Relaxed structures from a DFT study of a Mo vacancy near the interface of h-BN on monolayer MoS2

They can include metastable forms and reference structures, such as a clean host or a free molecule. Learned potentials proposed many of the starting structures, and made any amorphous part.

A periodic cell (B126Mo25N126S52, charge -1, net moment 1 μB), relaxed in r2SCAN+rVV10:
329
Lattice="11.4384 0 0 0 19.8119 0 0 0 16.3476" pbc="T T T"
S 1.893 0.107 1.522
S 10.244 0.855 1.518
S 7.163 1.636 1.522
S 4.095 2.429 1.526
S 1.012 3.117 1.529
S 9.358 3.885 1.53
S 6.298 4.714 1.526
S 3.183 5.499 1.546
S 0.126 6.09 1.506
S 8.581 6.996 1.543
S 5.482 7.758 1.527
S 2.426 8.521 1.524
S 10.681 9.315 1.526
S 7.624 10.065 1.524
S 4.563 10.812 1.53
S 1.463 11.531 1.529
S 9.814 12.345 1.527
S 6.74 13.097 1.518
S 3.652 13.837 1.522
S 0.577 14.596 1.522
S 8.93 15.373 1.52
S 5.849 16.128 1.523
S 2.771 16.881 1.522
S 11.129 17.639 1.522
S 8.046 18.406 1.521
S 4.969 19.176 1.523
Mo 8.485 0.364 3.079
Mo 5.406 1.141 3.079
Mo 2.342 1.875 3.079
Mo 10.684 2.615 3.079
Mo 7.595 3.408 3.079
Mo 4.531 4.214 3.08
Mo 1.409 4.908 3.081
Mo 9.865 5.652 3.079
Mo 6.793 6.485 3.08
Mo 3.694 7.316 3.081
Mo 8.991 8.837 3.08
Mo 5.884 9.542 3.08
Mo 2.806 10.277 3.08
Mo 11.125 11.051 3.079
Mo 8.055 11.838 3.08
Mo 4.99 12.592 3.08
Mo 1.896 13.323 3.08
Mo 10.253 14.116 3.08
Mo 7.174 14.867 3.079
Mo 4.09 15.616 3.079
Mo 1.014 16.373 3.079
Mo 9.368 17.142 3.079
Mo 6.288 17.905 3.079
Mo 3.211 18.656 3.079
Mo 0.13 19.41 3.079
S 1.893 0.106 4.636
S 10.243 0.854 4.64
S 7.163 1.636 4.636
S 4.095 2.428 4.632
S 1.012 3.116 4.63
S 9.358 3.884 4.629
S 6.298 4.714 4.634
S 3.184 5.498 4.615
S 8.581 6.995 4.617
S 5.482 7.758 4.633
S 2.428 8.521 4.638
S 10.682 9.313 4.633
S 7.625 10.065 4.636
S 4.563 10.813 4.631
S 1.463 11.531 4.631
S 9.814 12.345 4.632
S 6.74 13.098 4.641
S 3.652 13.838 4.637
S 0.577 14.596 4.636
S 8.93 15.373 4.638
S 5.849 16.129 4.635
S 2.771 16.882 4.637
S 11.129 17.639 4.636
S 8.046 18.406 4.637
S 4.968 19.176 4.635
S 0.126 6.088 4.655
N 8.672 0.267 7.931
B 11.396 1.211 7.948
B 8.945 1.683 7.946
N 2.953 3.569 7.947
B 4.042 9.229 7.935
N 5.405 9.7 7.944
N 2.953 10.173 7.935
B 5.677 11.116 7.948
B 3.226 11.587 7.949
B 9.762 12.53 7.949
N 9.489 17.719 7.947
B 9.762 19.135 7.937
N 11.124 19.606 7.947
B 4.859 0.266 7.988
B 2.408 0.738 7.976
N 6.22 0.738 7.964
N 3.77 1.209 7.971
N 1.319 1.681 7.956
B 6.494 2.154 7.957
N 10.307 2.155 7.953
B 4.042 2.626 7.95
N 7.856 2.626 7.966
B 1.591 3.099 7.957
N 5.405 3.097 7.956
B 10.579 3.571 7.987
N 0.502 4.041 7.987
B 8.129 4.042 8.003
B 5.678 4.513 7.972
N 9.49 4.513 8.027
B 3.225 4.986 7.953
N 7.04 4.984 8.014
B 0.773 5.458 7.998
N 4.588 5.456 7.961
N 2.135 5.928 7.974
B 9.763 5.929 8.05
B 7.313 6.4 8.028
B 4.86 6.871 7.967
B 2.408 7.343 7.963
N 6.223 7.342 8.001
N 3.771 7.814 7.952
B 11.396 7.814 8.022
N 1.318 8.286 7.985
B 8.946 8.285 8.036
B 6.495 8.757 7.981
N 10.306 8.757 8.034
N 7.856 9.228 8.005
B 1.591 9.7 7.953
B 10.579 10.17 7.978
N 0.502 10.644 7.96
B 8.128 10.643 7.971
N 9.489 11.116 7.967
N 7.039 11.588 7.956
B 0.775 12.058 7.955
N 4.588 12.061 7.959
N 2.137 12.532 7.969
B 7.31 13.003 7.962
N 11.124 13.003 7.955
B 4.859 13.475 7.997
N 8.672 13.475 7.952
B 2.409 13.946 8.008
N 6.221 13.948 7.996
N 3.771 14.419 8.038
B 11.397 14.417 7.974
N 1.32 14.89 8.017
B 8.944 14.89 7.958
B 6.492 15.362 8.008
N 10.307 15.361 7.964
N 7.854 15.834 7.979
B 1.592 16.304 8.032
B 10.579 16.776 7.967
N 0.503 17.247 8.001
B 8.127 17.248 7.967
B 5.675 17.72 8.025
B 3.225 18.191 8.041
N 7.037 18.192 7.984
B 0.775 18.662 7.986
N 4.586 18.663 8.034
N 2.136 19.134 8.012
B 7.31 19.607 7.956
N 11.123 6.4 8.05
N 8.673 6.871 8.063
B 4.042 15.833 8.057
N 5.404 16.305 8.05
N 2.953 16.776 8.068
N 4.859 0.267 11.253
B 8.671 0.267 11.253
N 2.407 0.739 11.253
B 6.22 0.739 11.253
B 3.769 1.21 11.253
N 11.395 1.21 11.253
B 1.318 1.682 11.253
N 8.944 1.682 11.253
N 6.493 2.154 11.253
B 10.306 2.154 11.253
N 4.041 2.625 11.253
B 7.854 2.626 11.253
N 1.59 3.097 11.254
B 5.403 3.097 11.253
B 2.952 3.569 11.254
N 10.578 3.568 11.254
B 0.501 4.041 11.254
N 8.126 4.04 11.254
N 5.675 4.512 11.254
B 9.488 4.513 11.254
N 3.224 4.984 11.254
B 7.037 4.984 11.254
N 0.773 5.455 11.254
B 4.586 5.456 11.254
B 2.135 5.927 11.254
N 9.761 5.927 11.254
N 7.309 6.399 11.254
B 11.122 6.399 11.254
N 4.858 6.87 11.254
B 8.671 6.871 11.254
N 2.407 7.342 11.254
B 6.22 7.342 11.254
B 3.769 7.814 11.254
N 11.395 7.814 11.254
B 1.318 8.286 11.254
N 8.943 8.286 11.254
N 6.492 8.757 11.254
B 10.305 8.757 11.254
N 4.041 9.229 11.254
B 7.854 9.229 11.254
N 1.59 9.701 11.254
B 5.403 9.7 11.254
B 2.952 10.172 11.254
N 10.578 10.173 11.254
B 0.501 10.644 11.254
N 8.127 10.644 11.254
N 5.675 11.116 11.254
B 9.488 11.115 11.254
N 3.224 11.588 11.254
B 7.037 11.587 11.254
N 0.773 12.059 11.254
B 4.586 12.059 11.254
B 2.135 12.531 11.253
N 9.761 12.531 11.253
N 7.31 13.003 11.253
B 11.122 13.002 11.253
N 4.859 13.474 11.253
B 8.671 13.474 11.253
N 2.407 13.946 11.253
B 6.22 13.946 11.253
B 3.769 14.418 11.253
N 11.394 14.418 11.253
B 1.318 14.889 11.253
N 8.944 14.89 11.253
N 6.493 15.361 11.253
B 10.305 15.361 11.253
N 4.042 15.833 11.253
B 7.854 15.833 11.253
N 1.59 16.305 11.253
B 5.403 16.305 11.253
B 2.952 16.776 11.253
N 10.578 16.777 11.253
B 0.501 17.248 11.253
N 8.127 17.248 11.253
N 5.676 17.72 11.253
B 9.488 17.72 11.253
N 3.224 18.192 11.253
B 7.037 18.192 11.253
N 0.773 18.663 11.253
B 4.586 18.664 11.253
B 2.135 19.135 11.253
N 9.761 19.135 11.253
N 7.31 19.607 11.253
B 11.123 19.607 11.253
N 8.672 6.871 14.444
B 4.042 15.833 14.449
N 2.952 16.776 14.438
B 4.858 0.266 14.518
B 2.407 0.738 14.53
N 6.22 0.738 14.542
N 3.769 1.21 14.535
B 6.493 2.155 14.549
N 7.855 2.627 14.54
B 1.59 3.099 14.55
B 10.579 3.571 14.519
N 0.501 4.042 14.52
B 8.128 4.043 14.504
B 5.677 4.514 14.535
N 9.489 4.513 14.48
N 7.039 4.984 14.493
B 0.772 5.458 14.51
N 4.587 5.456 14.546
N 2.135 5.928 14.534
B 9.762 5.929 14.458
B 7.312 6.4 14.48
N 11.123 6.4 14.458
B 4.86 6.872 14.541
B 2.407 7.344 14.546
N 6.222 7.342 14.508
B 11.395 7.815 14.487
N 1.318 8.286 14.524
B 8.945 8.286 14.472
B 6.494 8.757 14.527
N 10.305 8.757 14.474
N 7.855 9.229 14.503
B 10.578 10.171 14.53
N 0.501 10.644 14.548
B 8.128 10.643 14.537
N 9.488 11.116 14.54
N 4.587 12.061 14.549
N 2.136 12.533 14.538
B 7.309 13.003 14.545
B 4.859 13.476 14.51
B 2.409 13.946 14.498
N 6.22 13.948 14.511
N 3.77 14.419 14.469
B 11.396 14.418 14.532
N 1.319 14.89 14.489
B 8.944 14.89 14.548
B 6.492 15.362 14.498
N 10.306 15.362 14.542
N 7.854 15.834 14.527
B 1.591 16.304 14.474
N 5.403 16.306 14.456
B 10.579 16.776 14.538
N 0.502 17.248 14.504
B 8.126 17.248 14.539
B 5.675 17.72 14.48
B 3.224 18.191 14.464
N 7.036 18.192 14.522
B 0.774 18.663 14.519
N 4.585 18.663 14.471
N 2.135 19.134 14.494
B 7.309 19.607 14.549
N 8.671 0.267 14.574
B 11.395 1.211 14.558
N 1.318 1.682 14.55
B 8.944 1.684 14.559
N 10.306 2.155 14.553
B 4.042 2.626 14.556
N 5.404 3.097 14.55
N 2.952 3.569 14.56
B 3.224 4.986 14.555
N 3.77 7.814 14.557
B 4.042 9.229 14.573
B 1.59 9.7 14.555
N 5.405 9.701 14.565
N 2.953 10.174 14.573
B 5.676 11.116 14.56
B 3.225 11.588 14.558
N 7.038 11.588 14.552
B 0.774 12.058 14.552
B 9.761 12.53 14.558
N 11.123 13.003 14.551
N 8.671 13.475 14.555
N 9.488 17.72 14.559
B 9.761 19.135 14.568
N 11.123 19.606 14.558

A periodic cell (B126Mo25N126S52, charge -2, net moment 2 μB), relaxed in r2SCAN+rVV10:
329
Lattice="11.4384 0 0 0 19.8119 0 0 0 16.3476" pbc="T T T"
S 9.725 0.699 1.52
S 6.643 1.482 1.524
S 3.572 2.268 1.528
S 0.492 2.964 1.527
S 8.845 3.732 1.528
S 5.786 4.555 1.528
S 2.678 5.339 1.545
S 11.054 5.966 1.528
S 8.064 6.846 1.542
S 4.975 7.6 1.528
S 1.933 8.376 1.527
S 10.138 9.188 1.525
S 7.102 9.918 1.522
S 4.058 10.665 1.524
S 0.936 11.355 1.54
S 9.279 12.203 1.523
S 6.213 12.951 1.516
S 3.123 13.68 1.523
S 0.055 14.434 1.524
S 8.403 15.221 1.52
S 5.316 15.974 1.523
S 2.242 16.723 1.523
S 10.607 17.479 1.523
S 7.52 18.251 1.523
S 4.439 19.019 1.524
S 1.367 19.76 1.523
Mo 7.963 0.208 3.08
Mo 4.883 0.983 3.08
Mo 1.818 1.715 3.08
Mo 10.166 2.46 3.08
Mo 7.082 3.251 3.08
Mo 4.016 4.05 3.08
Mo 0.9 4.75 3.08
Mo 9.351 5.495 3.08
Mo 6.282 6.326 3.08
Mo 3.198 7.138 3.08
Mo 8.447 8.68 3.079
Mo 5.371 9.395 3.079
Mo 2.321 10.107 3.08
Mo 10.568 10.905 3.08
Mo 7.527 11.694 3.079
Mo 4.47 12.443 3.08
Mo 1.371 13.16 3.08
Mo 9.724 13.966 3.079
Mo 6.646 14.718 3.079
Mo 3.56 15.459 3.079
Mo 0.488 16.212 3.079
Mo 8.842 16.988 3.08
Mo 5.758 17.749 3.079
Mo 2.683 18.497 3.08
Mo 11.046 19.251 3.08
S 9.725 0.699 4.639
S 6.643 1.482 4.635
S 3.572 2.268 4.632
S 0.492 2.964 4.633
S 8.845 3.732 4.632
S 5.787 4.555 4.631
S 2.678 5.339 4.615
S 11.054 5.966 4.632
S 8.064 6.846 4.617
S 4.975 7.6 4.631
S 1.933 8.376 4.633
S 10.138 9.188 4.633
S 7.102 9.917 4.637
S 4.058 10.665 4.635
S 0.936 11.355 4.619
S 9.279 12.203 4.636
S 6.213 12.951 4.643
S 3.123 13.68 4.636
S 0.055 14.434 4.635
S 8.403 15.221 4.639
S 5.316 15.974 4.636
S 2.242 16.723 4.636
S 10.607 17.479 4.636
S 7.52 18.251 4.637
S 4.439 19.019 4.635
S 1.367 19.76 4.637
B 0.116 1.258 7.933
N 1.478 1.729 7.937
N 10.465 2.201 7.94
B 1.75 3.147 7.948
B 5.836 4.561 7.943
B 6.654 8.805 7.948
N 5.563 9.748 7.937
B 5.836 11.162 7.93
N 7.198 11.635 7.936
N 4.746 12.107 7.94
B 0.116 14.464 7.948
N 11.281 19.654 7.945
B 5.018 0.313 8.023
N 8.829 0.314 7.994
B 2.568 0.786 7.963
N 6.379 0.785 8.027
N 3.929 1.256 7.987
B 9.103 1.73 7.96
B 6.652 2.201 7.978
B 4.201 2.673 7.96
N 8.013 2.672 7.966
N 5.563 3.144 7.96
N 3.112 3.617 7.956
B 10.738 3.619 7.956
N 0.661 4.089 7.973
B 8.288 4.089 7.957
N 9.649 4.56 7.981
B 3.383 5.034 7.965
N 7.198 5.031 7.953
B 0.933 5.506 8.007
N 4.746 5.504 7.955
N 2.295 5.976 8.011
B 9.923 5.976 8.007
B 7.472 6.447 7.963
B 5.018 6.92 7.956
N 8.833 6.918 8.008
B 2.566 7.392 8.013
N 6.381 7.39 7.956
N 3.929 7.862 7.987
B 9.106 8.333 8.008
B 4.2 9.276 7.961
N 8.015 9.276 7.976
B 1.749 9.746 8.014
N 3.111 10.22 7.983
B 10.738 10.217 8.012
N 0.66 10.69 8.016
B 8.288 10.69 7.957
N 9.649 11.162 7.985
B 3.384 11.633 7.953
B 0.933 12.103 7.97
N 2.294 12.578 7.96
B 9.92 12.576 7.96
B 7.47 13.05 7.955
N 11.282 13.049 7.959
B 5.019 13.522 7.963
N 8.831 13.523 7.964
B 2.568 13.992 7.958
N 6.38 13.995 7.983
N 3.93 14.466 7.984
N 1.478 14.937 7.956
B 9.103 14.937 7.978
B 6.652 15.409 8.021
N 10.465 15.409 7.963
B 4.202 15.88 8.016
N 8.014 15.882 8.025
B 1.751 16.352 7.969
N 3.113 16.823 8.012
B 10.737 16.824 7.966
N 0.661 17.295 7.961
B 8.285 17.296 8.029
N 9.647 17.768 7.997
B 3.385 18.238 8.015
B 0.933 18.711 7.955
N 2.296 19.181 7.98
B 9.919 19.183 7.974
B 7.468 19.654 8.029
N 11.283 6.447 8.053
B 0.117 7.862 8.055
N 1.478 8.333 8.06
N 10.466 8.804 8.056
N 5.563 16.352 8.056
B 5.835 17.767 8.063
N 7.196 18.239 8.066
N 4.746 18.71 8.057
N 5.019 0.314 11.254
B 8.832 0.315 11.254
N 2.567 0.786 11.254
B 6.38 0.786 11.254
N 0.116 1.257 11.254
B 3.929 1.258 11.254
B 1.478 1.73 11.254
N 9.104 1.729 11.254
N 6.653 2.201 11.254
B 10.466 2.202 11.254
N 4.202 2.673 11.254
B 8.014 2.673 11.254
N 1.75 3.144 11.254
B 5.563 3.145 11.254
B 3.112 3.617 11.254
N 10.738 3.616 11.254
B 0.661 4.088 11.254
N 8.286 4.088 11.253
N 5.835 4.559 11.254
B 9.648 4.56 11.253
N 3.385 5.031 11.254
B 7.197 5.032 11.253
N 0.933 5.502 11.253
B 4.746 5.503 11.253
B 2.295 5.975 11.253
N 9.92 5.974 11.253
N 7.469 6.446 11.253
B 11.282 6.446 11.253
N 5.018 6.918 11.253
B 8.831 6.918 11.253
N 2.567 7.389 11.253
B 6.38 7.389 11.253
N 0.116 7.861 11.253
B 3.928 7.861 11.253
B 1.478 8.333 11.253
N 9.103 8.333 11.253
N 6.652 8.805 11.253
B 10.465 8.804 11.253
N 4.201 9.276 11.253
B 8.014 9.276 11.253
N 1.75 9.748 11.253
B 5.563 9.747 11.253
B 3.112 10.219 11.253
N 10.738 10.22 11.253
B 0.661 10.691 11.253
N 8.286 10.692 11.253
N 5.835 11.163 11.253
B 9.649 11.162 11.253
N 3.384 11.635 11.253
B 7.197 11.634 11.253
N 0.933 12.107 11.253
B 4.746 12.106 11.253
B 2.295 12.578 11.253
N 9.921 12.578 11.253
N 7.47 13.05 11.253
B 11.283 13.049 11.253
N 5.019 13.522 11.253
B 8.832 13.521 11.253
N 2.567 13.994 11.253
B 6.38 13.993 11.253
N 0.117 14.465 11.253
B 3.929 14.465 11.253
B 1.478 14.937 11.253
N 9.104 14.937 11.253
N 6.653 15.408 11.253
B 10.466 15.408 11.253
N 4.201 15.88 11.253
B 8.015 15.88 11.253
N 1.75 16.352 11.253
B 5.563 16.352 11.253
B 3.112 16.824 11.253
N 10.738 16.824 11.253
B 0.661 17.296 11.253
N 8.287 17.296 11.253
N 5.836 17.767 11.253
B 9.649 17.767 11.253
N 3.384 18.239 11.253
B 7.198 18.239 11.253
N 0.933 18.711 11.253
B 4.746 18.711 11.253
B 2.295 19.183 11.254
N 9.921 19.183 11.254
N 7.47 19.654 11.254
B 11.283 19.655 11.254
N 1.477 8.333 14.447
B 5.835 17.767 14.443
N 7.196 18.239 14.441
N 4.745 18.71 14.45
B 5.017 0.313 14.484
N 8.829 0.313 14.513
B 2.567 0.785 14.544
N 6.378 0.785 14.48
N 3.928 1.256 14.52
B 9.102 1.73 14.547
B 6.651 2.2 14.529
B 4.2 2.673 14.547
N 8.013 2.672 14.541
N 5.562 3.143 14.547
N 0.661 4.089 14.534
N 9.648 4.56 14.526
B 3.382 5.034 14.542
B 0.932 5.505 14.5
N 2.294 5.976 14.496
B 9.923 5.976 14.5
B 7.471 6.447 14.544
N 11.283 6.447 14.454
N 8.832 6.918 14.498
B 2.565 7.392 14.494
B 0.116 7.861 14.452
N 3.928 7.862 14.52
B 9.106 8.333 14.499
N 10.465 8.804 14.45
B 4.199 9.276 14.546
N 8.015 9.275 14.531
B 1.749 9.746 14.492
N 3.11 10.22 14.524
B 10.737 10.217 14.494
N 0.66 10.69 14.491
B 8.288 10.69 14.549
N 9.648 11.162 14.522
B 0.932 12.103 14.537
N 2.294 12.578 14.547
B 9.92 12.576 14.546
N 11.281 13.049 14.548
B 5.018 13.521 14.543
N 8.83 13.523 14.543
B 2.567 13.992 14.549
N 6.38 13.995 14.523
N 3.929 14.466 14.523
B 9.102 14.937 14.529
B 6.652 15.409 14.485
N 10.464 15.409 14.543
B 4.202 15.88 14.491
N 8.013 15.881 14.482
B 1.75 16.351 14.537
N 5.563 16.352 14.45
N 3.112 16.823 14.494
B 10.736 16.824 14.54
N 0.66 17.295 14.546
B 8.285 17.296 14.477
N 9.646 17.767 14.51
B 3.384 18.238 14.491
N 2.295 19.181 14.527
B 9.918 19.183 14.533
B 7.468 19.654 14.478
B 0.115 1.258 14.574
N 1.478 1.729 14.57
N 10.464 2.201 14.568
B 1.749 3.146 14.559
N 3.111 3.617 14.551
B 10.737 3.619 14.551
B 8.287 4.089 14.55
B 5.835 4.561 14.564
N 7.197 5.031 14.554
N 4.745 5.504 14.553
B 5.018 6.92 14.551
N 6.381 7.39 14.551
B 6.653 8.804 14.558
N 5.562 9.748 14.569
B 5.835 11.162 14.577
B 3.383 11.633 14.553
N 7.197 11.635 14.57
N 4.745 12.107 14.567
B 7.469 13.05 14.552
B 0.115 14.464 14.559
N 1.478 14.937 14.55
B 0.933 18.71 14.551
N 11.281 19.653 14.562

A periodic cell (B126Mo25N126S52, charge -2), relaxed in r2SCAN+rVV10:
329
Lattice="11.4384 0 0 0 19.8119 0 0 0 16.3476" pbc="T T T"
S 9.821 0.671 1.519
S 6.737 1.453 1.524
S 3.672 2.245 1.528
S 0.592 2.955 1.533
S 8.938 3.686 1.521
S 5.895 4.538 1.527
S 2.784 5.294 1.532
S 11.122 5.919 1.515
S 5.047 7.569 1.53
S 10.189 9.167 1.517
S 7.154 9.906 1.518
S 4.11 10.633 1.528
S 1.015 11.353 1.527
S 9.368 12.168 1.531
S 6.289 12.926 1.516
S 3.212 13.66 1.521
S 0.141 14.412 1.525
S 8.49 15.192 1.52
S 5.405 15.95 1.523
S 2.33 16.701 1.523
S 10.696 17.454 1.524
S 7.613 18.224 1.522
S 4.531 18.994 1.524
S 1.46 19.742 1.522
S 8.183 6.834 1.562
S 1.943 8.324 1.552
Mo 8.059 0.18 3.08
Mo 4.978 0.956 3.08
Mo 1.913 1.698 3.08
Mo 10.259 2.432 3.08
Mo 7.179 3.222 3.08
Mo 4.125 4.029 3.08
Mo 1.043 4.739 3.08
Mo 9.475 5.429 3.08
Mo 6.377 6.308 3.079
Mo 3.253 7.095 3.079
Mo 8.53 8.715 3.079
Mo 5.432 9.367 3.079
Mo 2.357 10.077 3.079
Mo 10.696 10.897 3.079
Mo 7.596 11.669 3.079
Mo 4.545 12.415 3.079
Mo 1.463 13.14 3.079
Mo 9.808 13.936 3.079
Mo 6.73 14.691 3.079
Mo 3.649 15.437 3.079
Mo 0.577 16.19 3.08
Mo 8.932 16.959 3.08
Mo 5.85 17.724 3.08
Mo 2.775 18.476 3.08
Mo 11.14 19.226 3.08
S 9.821 0.671 4.64
S 6.737 1.453 4.635
S 3.672 2.245 4.631
S 0.592 2.955 4.626
S 8.937 3.686 4.638
S 5.895 4.538 4.632
S 2.784 5.294 4.628
S 11.122 5.918 4.646
S 8.183 6.834 4.598
S 5.047 7.569 4.629
S 1.942 8.323 4.606
S 10.19 9.167 4.642
S 7.154 9.906 4.641
S 4.109 10.633 4.631
S 1.015 11.353 4.632
S 9.368 12.168 4.628
S 6.289 12.926 4.643
S 3.212 13.66 4.638
S 0.141 14.412 4.634
S 8.49 15.191 4.639
S 5.405 15.95 4.636
S 2.33 16.701 4.637
S 10.696 17.454 4.636
S 7.613 18.224 4.637
S 4.531 18.994 4.636
S 1.46 19.742 4.637
B 0.09 1.266 7.933
N 1.452 1.736 7.943
N 10.439 2.209 7.935
B 1.724 3.154 7.95
B 5.81 4.569 7.943
N 4.72 5.511 7.949
N 5.537 9.756 7.937
B 5.81 11.17 7.93
B 3.358 11.641 7.949
N 7.172 11.643 7.941
N 4.72 12.115 7.938
B 0.09 14.472 7.948
N 11.256 19.661 7.943
B 4.992 0.321 8.028
N 8.803 0.321 7.981
B 2.541 0.793 7.973
N 6.353 0.792 8.024
N 3.903 1.264 7.996
B 9.077 1.738 7.953
B 6.626 2.208 7.976
B 4.175 2.681 7.962
N 7.987 2.68 7.962
N 5.537 3.151 7.96
N 3.086 3.624 7.955
B 10.712 3.627 7.956
N 0.635 4.096 7.973
B 8.262 4.097 7.959
N 9.623 4.568 7.983
B 3.357 5.042 7.958
N 7.172 5.039 7.958
B 0.907 5.513 8.003
N 2.269 5.984 8.001
B 9.897 5.984 8.013
B 7.446 6.455 7.971
B 4.992 6.927 7.951
N 8.807 6.926 8.02
B 2.54 7.399 8.001
N 6.356 7.397 7.96
N 3.903 7.87 7.976
B 9.08 8.341 8.018
B 6.628 8.812 7.953
B 4.174 9.284 7.954
N 7.99 9.283 7.986
B 1.723 9.754 8.008
N 3.085 10.227 7.974
B 10.711 10.225 8.017
N 0.634 10.698 8.014
B 8.262 10.697 7.966
N 9.623 11.17 7.992
B 0.907 12.111 7.969
N 2.268 12.586 7.958
B 9.894 12.584 7.962
B 7.444 13.057 7.955
N 11.256 13.057 7.959
B 4.993 13.529 7.964
N 8.805 13.53 7.962
B 2.542 14 7.962
N 6.354 14.003 7.982
N 3.904 14.474 7.989
N 1.453 14.945 7.962
B 9.076 14.945 7.971
B 6.626 15.417 8.018
N 10.439 15.417 7.958
B 4.176 15.888 8.024
N 7.987 15.889 8.015
B 1.725 16.359 7.978
N 3.087 16.831 8.025
B 10.711 16.831 7.961
N 0.635 17.303 7.966
B 8.259 17.304 8.018
N 9.621 17.775 7.985
B 3.359 18.246 8.028
B 0.907 18.718 7.961
N 2.27 19.189 7.993
B 9.893 19.19 7.964
B 7.442 19.662 8.021
N 11.257 6.455 8.053
B 0.091 7.869 8.055
N 1.452 8.341 8.051
N 10.44 8.812 8.064
N 5.537 16.36 8.058
B 5.809 17.775 8.064
N 7.17 18.247 8.057
N 4.72 18.718 8.065
N 4.992 0.322 11.254
B 8.805 0.322 11.254
N 2.541 0.793 11.254
B 6.354 0.794 11.254
N 0.089 1.265 11.254
B 3.902 1.266 11.254
B 1.451 1.737 11.254
N 9.077 1.737 11.254
N 6.626 2.209 11.253
B 10.439 2.209 11.254
N 4.175 2.68 11.253
B 7.987 2.681 11.253
N 1.724 3.152 11.254
B 5.536 3.152 11.253
B 3.085 3.624 11.253
N 10.711 3.623 11.254
B 0.634 4.096 11.254
N 8.26 4.095 11.253
N 5.809 4.567 11.253
B 9.621 4.568 11.253
N 3.358 5.038 11.253
B 7.17 5.039 11.253
N 0.907 5.51 11.253
B 4.719 5.511 11.253
B 2.268 5.982 11.253
N 9.893 5.982 11.253
N 7.442 6.454 11.253
B 11.255 6.454 11.253
N 4.991 6.925 11.253
B 8.804 6.926 11.253
N 2.541 7.397 11.253
B 6.353 7.397 11.253
N 0.089 7.869 11.253
B 3.902 7.869 11.253
B 1.451 8.34 11.253
N 9.076 8.341 11.253
N 6.625 8.812 11.253
B 10.438 8.812 11.253
N 4.174 9.284 11.253
B 7.987 9.283 11.253
N 1.724 9.756 11.253
B 5.536 9.755 11.253
B 3.085 10.227 11.253
N 10.711 10.228 11.253
B 0.634 10.698 11.253
N 8.259 10.699 11.253
N 5.809 11.171 11.253
B 9.622 11.17 11.253
N 3.358 11.643 11.253
B 7.171 11.642 11.253
N 0.906 12.115 11.253
B 4.719 12.114 11.253
B 2.268 12.585 11.253
N 9.894 12.586 11.253
N 7.443 13.057 11.253
B 11.256 13.057 11.253
N 4.992 13.529 11.253
B 8.805 13.529 11.253
N 2.54 14.001 11.253
B 6.354 14.001 11.253
N 0.09 14.473 11.253
B 3.902 14.473 11.253
B 1.451 14.944 11.253
N 9.077 14.944 11.253
N 6.626 15.416 11.253
B 10.439 15.416 11.253
N 4.175 15.888 11.253
B 7.988 15.888 11.253
N 1.723 16.36 11.253
B 5.537 16.36 11.254
B 3.085 16.831 11.253
N 10.711 16.831 11.253
B 0.634 17.303 11.253
N 8.26 17.303 11.254
N 5.809 17.775 11.254
B 9.622 17.775 11.254
N 3.357 18.247 11.254
B 7.171 18.247 11.254
N 0.906 18.718 11.254
B 4.72 18.719 11.254
B 2.268 19.19 11.254
N 9.894 19.19 11.254
N 7.443 19.662 11.254
B 11.256 19.662 11.254
N 10.44 8.812 14.443
N 5.537 16.36 14.449
B 5.808 17.775 14.443
N 4.719 18.718 14.442
B 4.991 0.321 14.479
N 8.803 0.321 14.525
B 2.541 0.793 14.534
N 6.352 0.792 14.483
N 3.902 1.264 14.511
B 6.625 2.208 14.531
B 4.174 2.681 14.545
N 7.987 2.68 14.545
N 5.536 3.151 14.547
N 0.635 4.096 14.534
B 8.261 4.097 14.547
N 9.623 4.568 14.524
B 3.357 5.042 14.549
N 7.172 5.039 14.549
B 0.906 5.513 14.504
N 2.268 5.984 14.506
B 9.897 5.984 14.494
B 7.446 6.455 14.536
N 11.257 6.455 14.453
N 8.806 6.926 14.486
B 2.54 7.399 14.506
N 6.355 7.397 14.546
B 0.09 7.869 14.452
N 3.902 7.87 14.531
N 1.451 8.341 14.455
B 9.08 8.34 14.488
N 7.989 9.283 14.521
B 1.723 9.754 14.499
N 3.084 10.227 14.532
B 10.711 10.225 14.489
N 0.634 10.698 14.492
B 8.262 10.697 14.541
N 9.622 11.17 14.514
B 0.906 12.111 14.538
N 2.268 12.586 14.548
B 9.894 12.584 14.545
N 11.256 13.057 14.547
B 4.992 13.529 14.542
N 8.805 13.53 14.545
B 2.541 14 14.545
N 6.354 14.003 14.525
N 3.903 14.474 14.518
N 1.452 14.945 14.545
B 9.076 14.945 14.536
B 6.626 15.417 14.489
N 10.438 15.417 14.549
B 4.176 15.888 14.483
N 7.987 15.889 14.492
B 1.725 16.359 14.529
N 3.086 16.831 14.482
B 10.71 16.831 14.546
N 0.635 17.303 14.541
B 8.259 17.304 14.489
N 9.62 17.775 14.522
B 3.358 18.246 14.479
N 7.17 18.247 14.45
B 0.907 18.718 14.546
N 2.269 19.189 14.514
B 9.893 19.19 14.543
B 7.441 19.662 14.486
B 0.089 1.266 14.574
N 1.452 1.736 14.564
B 9.076 1.738 14.554
N 10.438 2.209 14.572
B 1.723 3.154 14.557
N 3.085 3.624 14.552
B 10.712 3.627 14.551
B 5.809 4.569 14.563
N 4.72 5.511 14.558
B 4.992 6.927 14.556
B 6.628 8.812 14.553
B 4.174 9.284 14.553
N 5.537 9.756 14.57
B 5.809 11.17 14.576
B 3.357 11.641 14.558
N 7.172 11.643 14.565
N 4.72 12.115 14.569
B 7.443 13.057 14.552
B 0.09 14.471 14.559
N 11.255 19.661 14.564
